Relaxed crystal structures

ZrSnBr6 (R-3), relaxed in r2SCAN+rVV10:
{"group": "R-3", "cell": {"a": 6.806, "c": 18.852}, "sites": [["Zr", "3a", 0, 0, 0], ["Sn", "3b", 0, 0, 0.5], ["Br", "18f", 0.331, 0.304, 0.0793]]}

ZrSnBr6 (P312), relaxed in r2SCAN+rVV10:
{"group": "P312", "cell": {"a": 7.069, "c": 6.224}, "sites": [["Zr", "1a", 0, 0, 0], ["Sn", "1c", "1/3", "2/3", 0], ["Br", "6l", 0.3073, 0.3013, 0.2458]]}

HfSnBr6 (R-3), relaxed in r2SCAN+rVV10:
{"group": "R-3", "cell": {"a": 6.793, "c": 18.79}, "sites": [["Hf", "3a", 0, 0, 0], ["Sn", "3b", 0, 0, 0.5], ["Br", "18f", 0.3293, 0.3015, 0.0789]]}

CsSnBr3 (P4/mbm), relaxed in r2SCAN+rVV10:
{"group": "P4/mbm", "cell": {"a": 8.064, "c": 5.846}, "sites": [["Cs", "2c", 0, 0.5, 0.5], ["Sn", "2a", 0, 0, 0], ["Br", "2b", 0, 0, 0.5], ["Br", "4g", 0.202, 0.702, 0]]}

RbSnBr3 (P4/mbm), relaxed in r2SCAN+rVV10:
{"group": "P4/mbm", "cell": {"a": 7.915, "c": 5.846}, "sites": [["Rb", "2c", 0, 0.5, 0.5], ["Sn", "2a", 0, 0, 0], ["Br", "2b", 0, 0, 0.5], ["Br", "4g", 0.1774, 0.6774, 0]]}
